Relaxed structures from a DFT study of O on As's site at the antiphase boundary on (110) in InAs (F-43m)

They can include metastable forms and reference structures, such as a clean host or a free molecule. Learned potentials proposed many of the starting structures, and made any amorphous part.

A guest at one site (As63In64O, charge +1), relaxed in r2SCAN:
128
Lattice="8.6396 -6.1091 0 8.6396 6.1091 0 0 0 34.6394" pbc="T T T"
In 10.804 -2.729 0.995
As 4.329 -1.197 1.025
As 8.644 -1.204 0.992
As 12.964 -1.204 0.992
As 8.638 4.912 1.025
In 6.483 -2.73 1.056
In 6.485 3.379 1.056
In 10.804 3.386 1.074
As 10.803 -4.323 3.147
In 8.635 0.351 3.116
In 12.971 0.352 3.116
In 8.589 -5.798 3.186
In 4.377 0.312 3.186
As 10.803 1.86 3.249
As 6.466 -4.217 3.259
As 6.5 1.892 3.26
In 10.802 -2.469 4.942
As 8.586 -1.168 5.302
As 13.017 -1.167 5.302
In 6.416 -2.7 5.449
As 4.273 -1.101 5.419
In 6.547 3.41 5.449
In 10.802 3.415 5.399
As 8.691 5.008 5.419
As 6.574 -4.391 7.546
As 6.385 1.718 7.546
As 10.799 1.738 7.526
In 8.619 0.158 7.602
In 12.979 0.158 7.602
In 8.873 -5.861 7.743
In 4.086 0.248 7.743
O 2.159 1.474 8.022
As 10.798 -3.526 9.528
In 8.676 -1.779 9.591
In 12.921 -1.78 9.591
As 6.446 -3.24 9.702
In 4.264 -1.687 9.748
As 10.798 2.802 9.735
As 6.511 2.869 9.702
In 8.693 4.422 9.747
In 6.522 1.175 11.829
In 15.072 1.174 11.829
As 8.663 -0.399 11.868
As 12.931 -0.399 11.868
In 10.797 1.146 11.875
In 2.157 1.171 11.853
As 4.337 -0.315 11.978
As 8.617 5.794 11.978
As 6.467 -3.394 13.991
As 10.796 -3.37 13.986
As 6.486 2.715 13.991
As 10.796 2.736 13.994
In 4.325 -1.859 14.12
In 8.626 -1.861 14.073
In 12.966 -1.861 14.073
In 8.628 4.251 14.12
As 4.314 -0.315 16.247
As 8.635 -0.324 16.215
As 12.957 -0.324 16.215
In 2.157 1.211 16.163
In 6.478 1.203 16.173
In 10.796 1.204 16.165
In 15.115 1.203 16.173
As 8.639 5.794 16.247
As 6.476 -3.365 18.321
As 10.797 -3.364 18.316
As 6.478 2.744 18.321
As 10.797 2.737 18.32
In 4.314 -1.844 18.412
In 8.636 -1.841 18.393
In 12.957 -1.841 18.393
In 8.64 4.265 18.412
In 2.158 1.219 20.473
In 6.477 1.218 20.476
In 10.798 1.214 20.477
In 15.118 1.218 20.476
As 4.317 -0.304 20.563
As 8.637 -0.307 20.551
As 12.959 -0.307 20.551
As 8.639 5.805 20.563
As 6.479 -3.371 22.628
As 10.799 -3.369 22.625
As 6.479 2.739 22.628
As 10.799 2.737 22.628
In 4.319 -1.855 22.721
In 8.638 -1.854 22.713
In 12.96 -1.854 22.713
In 8.64 4.254 22.721
As 4.321 -0.198 24.848
As 8.64 -0.197 24.843
As 12.961 -0.197 24.843
As 8.64 5.911 24.848
In 2.161 1.377 24.888
In 6.48 1.378 24.893
In 10.8 1.378 24.893
In 15.12 1.378 24.893
In 6.483 -2.902 26.969
In 10.802 -2.901 26.962
As 4.322 -1.327 27.026
As 8.642 -1.325 27.02
As 12.961 -1.325 27.021
In 6.481 3.207 26.969
In 10.802 3.207 26.97
As 8.641 4.782 27.026
In 8.642 -5.78 29.15
In 8.643 0.334 29.143
In 12.963 0.334 29.143
As 6.484 -4.261 29.239
As 10.803 -4.265 29.228
In 4.325 0.33 29.15
As 6.482 1.849 29.239
As 10.803 1.85 29.241
As 4.326 -1.217 31.318
As 8.644 -1.214 31.308
As 12.963 -1.214 31.308
As 8.642 4.892 31.319
In 6.486 -2.74 31.387
In 10.804 -2.737 31.368
In 6.482 3.369 31.387
In 10.804 3.37 31.39
In 8.636 -5.797 33.476
As 6.482 -4.266 33.549
As 10.804 -4.28 33.515
In 4.332 0.312 33.476
In 8.649 0.324 33.459
In 12.959 0.324 33.459
As 6.485 1.844 33.549
As 10.804 1.855 33.556

A guest at one site (As63In64O, charge +1), relaxed in r2SCAN:
128
Lattice="8.6396 -6.1091 0 8.6396 6.1091 0 0 0 34.6394" pbc="T T T"
As 8.641 4.856 1.029
In 6.462 -2.753 1.094
In 10.821 -2.753 1.094
As 8.641 -1.253 1.148
As 4.275 -1.244 1.076
As 13.008 -1.244 1.076
In 6.514 3.292 1.119
In 10.768 3.292 1.119
In 8.641 -5.823 3.159
In 4.283 0.341 3.201
In 12.998 0.341 3.201
As 6.541 -4.222 3.298
As 10.741 -4.222 3.298
As 6.518 1.746 3.319
As 10.764 1.746 3.319
In 8.641 0.127 3.415
As 4.401 -1.203 5.321
O 8.641 -1.226 5.272
As 12.88 -1.204 5.321
As 8.641 4.891 5.32
In 6.711 -2.559 5.384
In 10.57 -2.559 5.384
In 6.442 3.383 5.397
In 10.84 3.383 5.397
In 8.641 -0.053 7.305
As 6.545 -4.286 7.477
As 10.735 -4.286 7.477
In 4.265 0.217 7.541
In 13.016 0.217 7.541
As 6.5 1.67 7.45
As 10.781 1.67 7.45
In 8.64 -5.946 7.577
In 4.248 -1.651 9.609
In 8.64 -1.72 9.595
In 13.032 -1.651 9.609
As 6.516 2.808 9.636
As 10.764 2.809 9.636
In 8.64 4.428 9.635
As 6.442 -3.213 9.671
As 10.838 -3.213 9.671
As 8.64 -0.291 11.822
In 2.161 1.228 11.827
In 6.467 1.209 11.81
In 10.813 1.209 11.81
In 15.119 1.227 11.827
As 4.304 -0.312 11.886
As 12.975 -0.312 11.886
As 8.64 5.815 11.884
As 6.479 -3.33 13.972
As 10.8 -3.33 13.972
In 8.64 -1.804 14.015
As 6.483 2.763 13.962
As 10.797 2.763 13.962
In 4.311 -1.814 14.065
In 12.968 -1.814 14.064
In 8.64 4.298 14.057
In 2.156 1.245 16.15
In 6.481 1.242 16.145
In 10.798 1.241 16.145
In 15.123 1.246 16.15
As 4.317 -0.283 16.21
As 8.64 -0.289 16.182
As 12.962 -0.283 16.209
As 8.64 5.821 16.209
As 6.479 -3.339 18.312
As 10.8 -3.339 18.312
As 6.48 2.765 18.31
As 10.799 2.765 18.31
In 4.317 -1.812 18.384
In 8.64 -1.811 18.368
In 12.962 -1.812 18.384
In 8.64 4.294 18.385
As 8.64 -0.292 20.545
In 2.159 1.239 20.471
In 6.48 1.236 20.47
In 10.8 1.236 20.47
In 15.121 1.238 20.471
As 4.318 -0.29 20.554
As 12.961 -0.29 20.554
As 8.64 5.819 20.554
As 6.48 -3.363 22.636
As 10.8 -3.363 22.636
As 6.481 2.742 22.637
As 10.799 2.742 22.637
In 4.319 -1.845 22.717
In 8.64 -1.842 22.717
In 12.962 -1.845 22.717
In 8.64 4.263 22.717
As 4.319 -0.203 24.863
As 8.64 -0.201 24.871
As 12.962 -0.203 24.862
In 2.16 1.378 24.903
In 6.479 1.376 24.906
In 10.802 1.376 24.906
In 15.12 1.378 24.903
As 8.64 5.907 24.861
In 6.48 -2.914 26.991
In 10.801 -2.914 26.991
As 4.319 -1.335 27.043
As 12.962 -1.335 27.043
In 6.481 3.192 26.995
In 10.801 3.192 26.995
As 8.641 4.771 27.039
As 8.641 -1.337 27.052
In 8.641 -5.804 29.177
In 4.317 0.311 29.181
In 8.641 0.3 29.206
In 12.965 0.311 29.18
As 6.485 -4.278 29.265
As 10.797 -4.278 29.265
As 6.482 1.823 29.268
As 10.799 1.823 29.268
As 4.315 -1.25 31.345
As 12.967 -1.25 31.345
As 8.641 4.861 31.348
In 6.482 -2.767 31.422
In 10.8 -2.767 31.422
As 8.641 -1.237 31.398
In 6.483 3.327 31.43
In 10.798 3.327 31.43
In 8.641 -5.819 33.503
In 4.301 0.257 33.519
In 12.98 0.257 33.519
As 6.478 -4.292 33.586
As 10.804 -4.292 33.586
In 8.641 0.285 33.582
As 6.467 1.787 33.594
As 10.814 1.787 33.594

A guest at one site (As63In64O, charge +1), relaxed in r2SCAN:
128
Lattice="8.6396 -6.1091 0 8.6396 6.1091 0 0 0 34.6394" pbc="T T T"
In 6.435 -2.709 1.123
As 8.676 -1.307 1.073
As 12.928 -1.307 1.073
As 4.262 -1.151 1.063
In 10.802 3.348 1.085
In 6.529 3.4 1.123
As 8.702 4.958 1.063
In 10.802 -2.917 1.288
In 8.873 -5.625 3.157
As 6.55 -4.275 3.249
O 10.802 -4.275 3.194
In 8.607 0.292 3.161
In 12.996 0.292 3.161
In 4.091 0.485 3.157
As 6.413 1.834 3.249
As 10.802 1.814 3.244
In 10.801 -2.94 5.148
As 8.692 -1.3 5.25
As 12.91 -1.3 5.25
In 6.439 -2.665 5.347
As 4.252 -1.122 5.265
In 6.524 3.444 5.347
As 8.711 4.987 5.265
In 10.801 3.379 5.388
As 10.8 -4.458 7.44
As 6.436 -4.364 7.459
In 8.669 0.109 7.535
In 12.932 0.11 7.535
As 6.526 1.745 7.459
As 10.8 1.725 7.497
In 8.594 -5.953 7.571
In 4.367 0.156 7.571
As 10.8 -3.252 9.596
In 8.623 -1.694 9.628
In 12.976 -1.694 9.627
As 6.465 -3.278 9.664
In 4.333 -1.675 9.653
As 6.495 2.831 9.663
As 10.8 2.869 9.669
In 8.626 4.433 9.654
In 2.159 1.225 11.789
In 6.489 1.201 11.826
In 10.799 1.213 11.817
In 15.109 1.201 11.826
As 4.316 -0.299 11.901
As 8.645 -0.321 11.887
As 12.953 -0.321 11.887
As 8.642 5.81 11.901
As 6.475 -3.343 13.973
As 10.799 -3.347 13.962
As 6.483 2.766 13.973
As 10.799 2.76 13.977
In 4.314 -1.818 14.07
In 8.64 -1.82 14.065
In 12.957 -1.821 14.065
In 8.643 4.292 14.07
In 2.159 1.239 16.147
As 4.319 -0.287 16.218
As 8.638 -0.292 16.216
As 12.959 -0.292 16.216
In 6.481 1.241 16.152
In 10.798 1.235 16.156
In 15.116 1.241 16.152
As 8.637 5.822 16.218
As 6.478 -3.344 18.32
As 10.799 -3.345 18.318
As 6.48 2.765 18.32
As 10.799 2.765 18.32
In 4.318 -1.815 18.391
In 8.638 -1.817 18.39
In 12.959 -1.817 18.39
In 8.639 4.294 18.391
In 2.159 1.238 20.481
In 6.48 1.236 20.478
In 10.799 1.236 20.478
In 15.117 1.236 20.478
As 4.319 -0.289 20.562
As 8.639 -0.292 20.562
As 12.958 -0.292 20.562
As 8.639 5.82 20.562
As 6.478 -3.364 22.644
As 6.481 2.745 22.644
As 10.799 2.745 22.644
As 10.799 -3.363 22.653
In 4.319 -1.843 22.723
In 8.639 -1.845 22.724
In 12.96 -1.845 22.724
In 8.64 4.266 22.723
As 4.321 -0.198 24.869
As 8.641 -0.203 24.873
As 12.959 -0.203 24.873
In 2.16 1.378 24.921
In 6.482 1.379 24.911
In 10.8 1.376 24.908
In 15.118 1.379 24.911
As 8.64 5.911 24.869
In 6.478 -2.911 26.998
In 10.801 -2.92 27.025
As 4.319 -1.331 27.047
In 6.485 3.198 26.998
In 10.801 3.194 26.995
As 8.644 4.778 27.047
As 8.642 -1.338 27.051
As 12.96 -1.338 27.051
In 8.64 -5.792 29.178
In 4.323 0.317 29.178
In 8.644 0.307 29.187
In 12.959 0.307 29.187
As 6.476 -4.28 29.27
As 10.801 -4.275 29.312
As 6.487 1.83 29.27
As 10.801 1.832 29.273
As 4.327 -1.23 31.348
As 8.638 4.879 31.348
In 6.464 -2.786 31.438
As 8.63 -1.258 31.355
As 12.973 -1.258 31.355
In 6.5 3.323 31.438
In 10.802 3.355 31.424
In 10.802 -2.757 31.481
In 8.621 -5.799 33.498
In 8.673 0.248 33.524
In 12.932 0.248 33.524
In 4.344 0.31 33.498
As 6.435 -4.29 33.622
As 6.53 1.819 33.622
As 10.802 1.812 33.579
As 10.802 -4.307 33.661

A guest at one site (As63In64O, charge +1), relaxed in r2SCAN:
128
Lattice="8.6396 -6.1091 0 8.6396 6.1091 0 0 0 34.6394" pbc="T T T"
As 4.393 -1.216 1.008
O 8.639 -1.224 1.022
As 12.883 -1.216 1.008
As 8.638 4.869 1.004
In 6.701 -2.584 1.069
In 10.575 -2.583 1.069
In 6.438 3.352 1.081
In 10.838 3.352 1.081
In 8.639 0.126 2.927
In 8.639 -5.812 3.146
In 4.276 0.359 3.113
In 13.001 0.359 3.113
As 6.54 -4.203 3.188
As 10.737 -4.202 3.188
As 6.519 1.752 3.179
As 10.758 1.752 3.178
As 8.64 -1.245 5.197
As 4.268 -1.208 5.25
As 13.011 -1.208 5.25
As 8.64 4.894 5.295
In 6.45 -2.714 5.385
In 10.829 -2.714 5.385
In 6.513 3.336 5.357
In 10.766 3.336 5.357
As 6.474 -4.374 7.503
As 10.806 -4.374 7.503
In 4.303 0.124 7.547
In 8.64 0.142 7.483
In 12.977 0.124 7.547
As 6.47 1.705 7.49
As 10.81 1.704 7.49
In 8.64 -5.95 7.565
In 4.314 -1.679 9.644
In 8.641 -1.677 9.601
In 12.968 -1.679 9.644
In 8.641 4.43 9.64
As 6.479 -3.247 9.68
As 10.803 -3.247 9.68
As 6.484 2.845 9.668
As 10.798 2.845 9.667
In 2.159 1.212 11.83
In 6.482 1.209 11.824
In 10.801 1.21 11.824
In 15.124 1.212 11.83
As 4.319 -0.307 11.902
As 8.642 -0.31 11.871
As 12.964 -0.307 11.902
As 8.642 5.797 11.903
As 6.483 -3.343 13.983
As 10.802 -3.343 13.983
As 6.483 2.761 13.981
As 10.802 2.761 13.981
In 4.32 -1.819 14.071
In 8.642 -1.815 14.053
In 12.964 -1.819 14.071
In 8.642 4.288 14.073
As 4.321 -0.29 16.224
As 8.642 -0.292 16.214
As 12.964 -0.29 16.224
In 2.161 1.239 16.158
In 6.482 1.237 16.158
In 10.802 1.236 16.157
In 15.123 1.239 16.158
As 8.642 5.818 16.225
As 6.482 -3.343 18.326
As 10.803 -3.343 18.325
As 6.483 2.762 18.326
As 10.802 2.762 18.326
In 4.321 -1.817 18.394
In 8.642 -1.816 18.391
In 12.964 -1.817 18.394
In 8.642 4.291 18.395
In 2.161 1.236 20.48
In 6.481 1.233 20.482
In 10.802 1.234 20.482
In 15.123 1.236 20.48
As 4.32 -0.292 20.568
As 8.642 -0.293 20.57
As 12.963 -0.292 20.568
As 8.642 5.817 20.567
As 6.482 -3.362 22.647
As 10.801 -3.362 22.648
In 4.319 -1.845 22.727
In 8.641 -1.842 22.736
In 12.963 -1.845 22.727
As 6.482 2.741 22.652
As 10.801 2.741 22.652
In 8.641 4.261 22.725
As 4.317 -0.2 24.875
As 8.64 -0.205 24.903
As 12.964 -0.2 24.875
In 2.157 1.377 24.907
In 6.481 1.374 24.916
In 10.8 1.373 24.916
In 15.123 1.378 24.907
As 8.64 5.904 24.874
In 6.479 -2.91 26.991
In 10.8 -2.91 26.991
In 6.484 3.191 27.005
In 10.796 3.19 27.004
As 4.315 -1.338 27.052
As 8.64 -1.337 27.089
As 12.964 -1.338 27.052
As 8.64 4.778 27.058
In 8.639 -5.78 29.181
In 4.299 0.294 29.193
In 8.639 0.313 29.249
In 12.978 0.294 29.193
As 6.475 -4.261 29.272
As 10.802 -4.261 29.272
As 6.467 1.811 29.279
As 10.81 1.811 29.278
As 8.638 4.866 31.338
In 6.456 -2.736 31.416
In 10.821 -2.736 31.416
As 4.266 -1.232 31.384
As 13.011 -1.233 31.384
In 6.514 3.298 31.443
In 10.763 3.298 31.443
As 8.638 -1.243 31.457
In 8.638 -5.817 33.486
In 4.275 0.346 33.527
In 13.001 0.346 33.527
As 6.541 -4.209 33.601
As 10.735 -4.209 33.602
As 6.513 1.749 33.627
As 10.763 1.749 33.626
In 8.638 0.129 33.745

A guest at one site (As63In64O, charge +1, net moment 1 μB), relaxed in r2SCAN:
128
Lattice="8.6396 -6.1091 0 8.6396 6.1091 0 0 0 34.6394" pbc="T T T"
In 10.8 -2.846 1.037
As 4.325 -1.355 1.017
As 8.627 -1.341 1.048
As 12.972 -1.341 1.048
As 8.635 4.754 1.017
In 6.476 -2.891 1.109
In 6.484 3.219 1.109
In 10.8 3.232 1.1
As 10.8 -4.422 3.139
In 8.637 -5.937 3.168
In 8.655 0.14 3.245
In 12.944 0.141 3.245
In 4.323 0.172 3.168
As 6.46 -4.415 3.287
As 6.501 1.694 3.287
As 10.8 1.696 3.274
In 10.8 -3.074 5.4
In 6.451 -2.806 5.417
As 8.694 -1.402 5.42
As 12.905 -1.402 5.42
As 4.317 -1.258 5.385
In 6.509 3.304 5.417
In 10.799 3.33 5.364
As 8.643 4.853 5.387
O 2.161 1.332 6.667
In 9.049 -5.717 7.499
In 3.912 0.39 7.496
As 6.598 -4.42 7.569
In 8.588 0.112 7.621
In 13.011 0.112 7.621
As 6.362 1.689 7.568
As 10.799 1.683 7.561
As 10.797 -3.446 9.552
As 6.441 -3.082 9.615
In 4.22 -1.495 9.59
As 6.516 3.027 9.614
In 8.738 4.614 9.591
In 8.789 -1.755 9.736
In 12.807 -1.756 9.735
As 10.799 2.905 9.675
In 6.491 1.358 11.776
In 15.106 1.358 11.776
As 8.633 -0.197 11.879
As 12.964 -0.198 11.878
As 4.312 -0.147 11.877
In 10.799 1.304 11.856
In 2.159 1.432 11.866
As 8.645 5.962 11.878
As 6.477 -3.235 13.967
In 4.333 -1.687 14.025
As 6.481 2.875 13.968
As 10.799 2.903 13.973
In 8.625 4.422 14.026
As 10.799 -3.207 14.053
In 8.629 -1.699 14.067
In 12.968 -1.699 14.067
In 6.474 1.348 16.142
In 15.124 1.348 16.142
In 10.799 1.358 16.135
As 4.32 -0.187 16.205
As 8.637 -0.17 16.218
As 12.961 -0.17 16.218
In 2.159 1.341 16.182
As 8.639 5.922 16.205
As 6.483 -3.249 18.317
As 10.799 -3.247 18.344
As 6.475 2.86 18.317
As 10.799 2.86 18.318
In 4.322 -1.724 18.366
In 8.64 -1.719 18.375
In 12.958 -1.719 18.375
In 8.637 4.385 18.366
In 2.16 1.307 20.474
In 6.477 1.311 20.458
In 10.799 1.312 20.458
In 15.122 1.311 20.458
As 4.32 -0.219 20.553
As 8.639 -0.212 20.558
As 12.96 -0.212 20.558
As 8.639 5.89 20.553
As 6.481 -3.314 22.642
As 6.478 2.795 22.642
As 10.799 2.796 22.643
As 10.799 -3.311 22.65
In 4.321 -1.796 22.694
In 8.639 -1.793 22.697
In 12.96 -1.793 22.697
In 8.638 4.313 22.694
As 4.32 -0.182 24.861
As 8.639 -0.178 24.864
As 12.96 -0.178 24.864
In 2.16 1.393 24.89
In 6.478 1.395 24.889
In 10.8 1.396 24.889
In 15.121 1.395 24.889
As 8.64 5.927 24.861
In 6.482 -2.92 26.993
In 10.8 -2.915 26.987
As 4.321 -1.345 27.018
As 8.639 -1.342 27.021
As 12.96 -1.342 27.021
In 6.478 3.19 26.993
In 10.8 3.19 26.993
As 8.639 4.764 27.018
In 8.64 -5.84 29.183
As 6.482 -4.319 29.239
As 10.8 -4.321 29.227
In 4.319 0.269 29.183
In 8.638 0.272 29.19
In 12.962 0.272 29.19
As 6.477 1.79 29.239
As 10.8 1.788 29.238
As 4.319 -1.314 31.321
As 8.64 -1.303 31.334
As 12.96 -1.303 31.334
As 8.641 4.795 31.321
In 6.483 -2.832 31.422
In 10.8 -2.83 31.402
In 6.477 3.277 31.422
In 10.8 3.268 31.425
In 8.642 -5.915 33.503
As 10.8 -4.384 33.529
In 4.318 0.194 33.503
In 8.631 0.199 33.525
In 12.968 0.199 33.525
As 6.487 -4.383 33.561
As 6.473 1.726 33.561
As 10.8 1.718 33.567

A guest at one site (As63In64O, charge +1), relaxed in r2SCAN:
128
Lattice="8.6396 -6.1091 0 8.6396 6.1091 0 0 0 34.6394" pbc="T T T"
As 4.279 -1.262 1.048
As 8.638 4.884 1.034
In 6.473 -2.757 1.086
In 10.811 -2.699 1.083
As 12.999 -1.206 1.058
In 6.501 3.333 1.1
In 10.754 3.298 1.134
As 8.623 -1.22 1.167
In 8.609 -5.81 3.177
As 10.761 -4.256 3.235
In 4.301 0.318 3.156
In 12.983 0.373 3.177
As 6.526 -4.19 3.316
As 10.73 1.742 3.328
As 6.479 1.804 3.29
In 8.557 0.164 3.443
As 4.358 -1.173 5.315
As 13 -1.147 5.333
O 8.311 -1.002 5.278
As 8.678 4.904 5.328
In 11.051 -2.871 5.433
In 6.676 -2.467 5.371
In 6.509 3.386 5.406
In 10.853 3.377 5.402
In 8.586 -0.05 7.256
As 10.758 1.662 7.445
As 6.528 -4.239 7.457
As 6.494 1.696 7.478
In 8.573 -5.949 7.586
As 10.757 -4.379 7.578
In 4.311 0.172 7.58
In 13.014 0.247 7.585
In 4.277 -1.688 9.641
In 8.643 -1.689 9.559
In 13.043 -1.635 9.635
As 10.761 2.811 9.63
As 6.472 -3.224 9.685
As 10.846 -3.189 9.705
As 6.513 2.824 9.663
In 8.64 4.436 9.655
As 8.645 -0.294 11.815
In 2.169 1.239 11.845
In 6.473 1.206 11.823
In 10.806 1.221 11.814
In 15.128 1.225 11.839
As 4.306 -0.309 11.895
As 12.973 -0.295 11.905
As 8.652 5.82 11.902
As 6.484 -3.323 13.978
As 10.804 -3.322 13.988
In 8.643 -1.796 14.016
As 6.486 2.769 13.969
As 10.801 2.768 13.97
In 4.315 -1.809 14.074
In 12.972 -1.807 14.076
In 8.645 4.3 14.07
As 4.32 -0.276 16.217
As 8.641 -0.282 16.184
As 12.966 -0.275 16.219
In 6.483 1.249 16.152
In 10.801 1.246 16.152
In 2.158 1.251 16.162
In 15.126 1.255 16.157
As 8.641 5.829 16.219
As 6.481 -3.33 18.318
As 10.801 -3.329 18.32
As 6.482 2.773 18.316
As 10.8 2.774 18.315
In 4.318 -1.805 18.39
In 8.641 -1.802 18.372
In 12.964 -1.804 18.392
In 8.641 4.302 18.393
As 8.64 -0.282 20.549
In 2.159 1.248 20.478
In 6.48 1.244 20.476
In 10.799 1.245 20.475
In 15.121 1.248 20.476
As 4.318 -0.28 20.559
As 12.961 -0.279 20.559
As 8.64 5.829 20.559
As 6.479 -3.351 22.639
As 10.798 -3.351 22.641
As 6.479 2.754 22.64
As 10.797 2.754 22.64
In 4.317 -1.834 22.722
In 8.638 -1.83 22.721
In 12.96 -1.834 22.722
In 8.638 4.274 22.722
As 4.315 -0.189 24.864
As 8.637 -0.188 24.873
As 12.958 -0.189 24.864
In 2.157 1.391 24.907
In 6.476 1.389 24.908
In 10.798 1.389 24.909
In 15.117 1.391 24.905
As 8.637 5.921 24.864
In 6.476 -2.898 26.991
In 10.795 -2.898 26.993
As 4.315 -1.321 27.044
As 12.957 -1.321 27.044
In 6.476 3.207 26.995
In 10.795 3.208 26.996
As 8.635 4.786 27.042
As 8.636 -1.321 27.055
In 8.633 -5.785 29.176
In 4.31 0.328 29.179
In 8.635 0.319 29.207
In 12.958 0.328 29.177
As 6.477 -4.26 29.265
As 10.79 -4.261 29.266
As 6.475 1.84 29.268
As 10.794 1.84 29.269
As 4.306 -1.23 31.344
As 12.958 -1.231 31.342
As 8.634 4.879 31.346
In 6.476 -2.745 31.419
In 10.791 -2.749 31.422
As 8.634 -1.217 31.4
In 6.475 3.346 31.427
In 10.789 3.347 31.429
In 8.639 -5.802 33.5
In 4.292 0.279 33.516
In 12.964 0.292 33.502
As 6.475 -4.28 33.574
As 10.796 -4.267 33.592
In 8.628 0.299 33.589
As 6.458 1.808 33.591
As 10.795 1.811 33.594

A guest at one site (As63In64O, charge +1), relaxed in r2SCAN:
128
Lattice="8.6396 -6.1091 0 8.6396 6.1091 0 0 0 34.6394" pbc="T T T"
In 10.802 -2.495 0.759
As 8.581 -1.167 1.024
As 13.022 -1.167 1.024
As 4.257 -1.105 1.11
In 10.802 3.388 1.089
As 8.707 5.005 1.111
In 6.41 -2.7 1.152
In 6.553 3.41 1.152
In 8.611 0.326 3.207
In 12.992 0.326 3.207
In 8.923 -5.647 3.281
As 6.584 -4.283 3.268
In 4.042 0.461 3.28
As 6.38 1.827 3.268
As 10.801 1.846 3.252
O 10.802 -4.531 3.599
In 10.801 -3.014 5.208
As 8.711 -1.325 5.253
As 12.892 -1.325 5.253
As 4.279 -1.182 5.33
As 8.684 4.928 5.33
In 6.461 -2.695 5.384
In 6.502 3.414 5.385
In 10.801 3.361 5.439
As 10.8 -4.467 7.506
As 6.446 -4.399 7.486
In 8.664 0.077 7.542
In 12.936 0.077 7.542
As 6.515 1.71 7.486
As 10.8 1.688 7.527
In 8.605 -5.98 7.619
In 4.355 0.129 7.619
In 8.62 -1.715 9.646
In 12.98 -1.714 9.646
As 6.466 -3.302 9.685
As 10.8 -3.266 9.652
In 4.331 -1.704 9.686
As 6.495 2.807 9.685
As 10.8 2.839 9.694
In 8.63 4.405 9.686
In 2.16 1.207 11.82
In 6.485 1.183 11.844
In 10.8 1.19 11.836
In 15.114 1.183 11.844
As 4.315 -0.318 11.927
As 8.642 -0.335 11.901
As 12.957 -0.335 11.901
As 8.645 5.791 11.927
As 6.477 -3.353 13.985
As 10.8 -3.354 13.98
As 10.8 2.749 13.988
As 6.483 2.757 13.985
In 4.315 -1.831 14.09
In 8.64 -1.831 14.077
In 12.959 -1.831 14.077
In 8.644 4.278 14.09
As 4.32 -0.289 16.23
As 8.638 -0.292 16.221
As 12.961 -0.292 16.221
In 2.16 1.236 16.158
In 6.48 1.237 16.16
In 10.799 1.232 16.164
In 15.119 1.237 16.16
As 8.639 5.82 16.23
As 6.479 -3.337 18.32
As 10.8 -3.337 18.318
As 6.48 2.772 18.32
As 10.8 2.772 18.321
In 4.32 -1.811 18.398
In 8.639 -1.812 18.392
In 12.96 -1.811 18.392
In 8.64 4.298 18.398
In 2.16 1.25 20.473
In 6.481 1.249 20.475
In 10.8 1.249 20.475
In 15.119 1.249 20.475
As 4.32 -0.275 20.561
As 8.64 -0.276 20.557
As 12.96 -0.276 20.557
As 8.64 5.835 20.561
As 6.48 -3.34 22.634
As 10.8 -3.34 22.634
As 6.48 2.77 22.634
As 10.8 2.77 22.634
In 4.32 -1.822 22.72
In 8.64 -1.822 22.716
In 12.96 -1.822 22.715
In 8.64 4.287 22.72
As 4.323 -0.168 24.86
As 8.641 -0.166 24.854
As 12.961 -0.166 24.854
In 2.162 1.405 24.895
In 6.481 1.41 24.898
In 10.801 1.41 24.896
In 15.121 1.41 24.898
As 8.64 5.941 24.86
In 6.482 -2.871 26.978
In 10.801 -2.871 26.973
As 4.321 -1.295 27.041
As 8.642 -1.292 27.034
As 12.959 -1.292 27.034
In 6.479 3.238 26.978
In 10.801 3.237 26.977
As 8.64 4.814 27.04
In 8.634 -5.75 29.167
As 10.801 -4.241 29.245
In 4.33 0.359 29.167
In 8.648 0.368 29.153
In 12.955 0.368 29.153
As 6.478 -4.228 29.256
As 6.485 1.881 29.256
As 10.802 1.895 29.261
As 8.639 -1.189 31.321
As 12.964 -1.189 31.321
In 6.475 -2.711 31.404
In 10.801 -2.708 31.377
As 4.327 -1.171 31.353
In 6.488 3.398 31.404
In 10.801 3.412 31.416
As 8.637 4.938 31.353
In 8.59 -5.772 33.529
As 10.802 -4.293 33.536
In 4.374 0.337 33.529
In 8.637 0.358 33.461
In 12.966 0.358 33.461
As 6.458 -4.198 33.596
As 6.506 1.911 33.596
As 10.802 1.87 33.567
